Relaxed surfaces of TiFeTe (F-43m)

Miller indices refer to the conventional cell with roughly a = 5.8 Å. A slab's termination, or an adsorbate's site, needn't be the most stable one. Unless it was free, the lattice is the bulk crystal's, which may come from another functional.

A (110) slab (4 Fe, 4 Te and 4 Ti atoms), relaxed in RPBE:
12
Lattice="4.1894 0 0 0 5.9248 0 0 0 20.9842" pbc="T T F"
Te 0 3.058 7.124
Ti 0 0.071 7.547
Fe 2.095 1.493 7.583
Ti 2.095 2.859 9.353
Fe 0 4.448 9.387
Te 2.095 5.844 9.536
Te 0 2.882 11.448
Fe 2.095 1.486 11.597
Ti 0 5.822 11.631
Ti 2.095 3.033 13.437
Fe 0 4.456 13.401
Te 2.095 0.096 13.86

A (110) slab with H added as an adsorbate (8 Fe, 1 H, 8 Te and 8 Ti atoms, net moment 1 μB), relaxed in RPBE with the first 12 atoms held:
25
Lattice="4.1894 5.9248 0 -4.1894 5.9248 0 0 0 20.9842" pbc="T T F"
Te 0 3.058 5.874
Te 0 8.983 5.874
Ti 0 0.071 6.297
Ti 0 5.996 6.297
Fe -2.095 7.418 6.333
Fe 2.095 7.418 6.333
Fe 0 4.448 8.137
Ti -2.095 8.784 8.103
Ti 2.095 8.784 8.103
Fe 0 10.373 8.137
Te -2.095 5.844 8.286
Te 2.095 5.844 8.286
Te -0.003 2.892 10.233
Te 0.002 8.825 10.195
Fe -2.096 7.383 10.333
Fe 2.095 7.376 10.335
Ti 0.001 5.854 10.378
Ti 0 11.803 10.353
Fe -0.001 4.376 12.27
Ti -2.072 8.868 12.275
Ti 2.069 8.87 12.287
Fe 0.019 10.24 12.344
Te -2.114 5.938 12.529
Te 2.115 5.935 12.539
H -0.189 8.902 13.269
